Relaxed structures: F-43m GaP(110) on Pnnm InS(100)

2 cells of GaP(110) on 1 of InS(100), with [1-10] along [001]; the film is strained by +2.9% and −1.6% in the plane and +0.2% along its normal. The learned potential PET-MAD placed the film on the substrate, for up to three pairs of terminations. DFT then relaxed up to 6 Å on each side of the interface, with the rest of the substrate held and the rest of the film rigid, and the same atoms of each slab alone.

The interface (20 Ga, 20 In, 20 P and 20 S atoms), relaxed in r2SCAN+rVV10:
80
Lattice="3.9544 0 0 0 10.6999 0 0 0 57.6" pbc="T T F"
S 0.004 6.6 7.003
In 1.982 6.918 8.336
S 1.981 9.19 9.488
In 1.972 4.712 10.202
In 0.004 9.355 11.045
S 3.949 3.404 11.206
S 0.005 6.921 11.863
In 3.954 1.146 12.342
In 1.982 6.64 13.475
S 1.977 1.636 13.904
S 1.977 9.064 14.073
In 1.977 4.075 14.549
In 0 9.425 15.673
S 0 3.714 16.148
S 0 6.986 16.317
In 0 1.275 16.793
In 1.977 6.625 17.916
S 1.977 1.636 18.392
S 1.977 9.064 18.561
In 1.977 4.075 19.037
In 0 9.425 20.16
S 0 3.714 20.636
S 0 6.986 20.805
In 0 1.275 21.28
In 1.977 6.625 22.404
S 1.977 1.636 22.88
S 1.977 9.064 23.049
In 1.977 4.075 23.524
In 0 9.425 24.648
S 0 3.729 25.096
In 0 1.266 25.71
S 0.001 7.269 25.887
S 1.977 1.421 27.27
In 1.978 6.561 27.333
In 1.977 3.878 27.988
S 0 3.58 29.464
S 1.979 7.559 29.68
In 0.001 1.111 30.102
In 0.002 9.029 30.31
S 1.978 1.653 31.561
P 0.002 4.008 32.956
P 0.002 9.385 32.958
Ga 1.979 0.017 33.176
Ga 1.979 5.069 33.541
Ga 0.003 2.748 34.963
P 1.98 6.817 35.048
Ga 0.002 8.098 34.965
P 1.98 1.414 35.06
P 0.003 4.089 36.937
P 0.003 9.452 36.922
Ga 1.98 0.071 36.969
Ga 1.98 5.414 36.975
P 1.98 1.435 38.878
Ga 0.002 2.755 38.877
P 1.98 6.785 38.878
Ga 0.002 8.104 38.877
Ga 1.979 0.08 40.803
P 0.003 4.11 40.803
Ga 1.979 5.429 40.803
P 0.003 9.46 40.803
P 1.98 1.435 42.729
Ga 0.002 2.755 42.729
P 1.98 6.785 42.729
Ga 0.002 8.104 42.729
Ga 1.979 0.08 44.654
P 0.003 4.11 44.655
Ga 1.979 5.429 44.654
P 0.003 9.46 44.655
P 1.983 1.411 46.593
Ga 0.006 2.738 46.556
P 1.983 6.761 46.593
Ga 0.006 8.088 46.556
P 0.007 4.107 48.49
P 0.007 9.457 48.49
Ga 1.985 0.076 48.569
Ga 1.985 5.426 48.569
Ga 0.001 2.373 50.04
Ga 0.001 7.723 50.04
P 1.98 1.267 50.622
P 1.98 6.617 50.622

The strained slab of F-43m GaP(110) alone (20 Ga and 20 P atoms), relaxed in r2SCAN+rVV10:
40
Lattice="3.9544 0 0 0 10.6999 0 0 0 30.72" pbc="T T F"
P 3.952 3.93 6.505
P 3.952 9.28 6.506
Ga 1.975 5.038 7.089
Ga 1.975 10.388 7.089
P 1.979 1.421 8.638
Ga 0.003 2.738 8.558
P 1.98 6.77 8.638
Ga 0.004 8.088 8.559
P 0.003 4.072 10.534
P 0.003 9.423 10.535
Ga 1.982 0.049 10.569
Ga 1.982 5.398 10.569
P 1.981 1.419 12.471
Ga 0.002 2.738 12.47
P 1.981 6.769 12.471
Ga 0.002 8.088 12.47
Ga 1.98 0.063 14.396
P 0.003 4.094 14.397
Ga 1.98 5.413 14.396
P 0.003 9.444 14.397
P 1.981 1.419 16.322
Ga 0.002 2.738 16.322
P 1.981 6.769 16.322
Ga 0.002 8.088 16.322
Ga 1.98 0.063 18.247
P 0.003 4.094 18.248
Ga 1.98 5.413 18.247
P 0.003 9.444 18.248
Ga 0.006 2.721 20.149
Ga 0.006 8.071 20.149
P 1.983 1.395 20.186
P 1.983 6.745 20.186
P 0.008 4.091 22.083
P 0.008 9.441 22.083
Ga 1.986 0.059 22.162
Ga 1.986 5.409 22.162
Ga 0.001 2.357 23.633
Ga 0.001 7.707 23.633
P 1.98 1.251 24.215
P 1.98 6.601 24.215
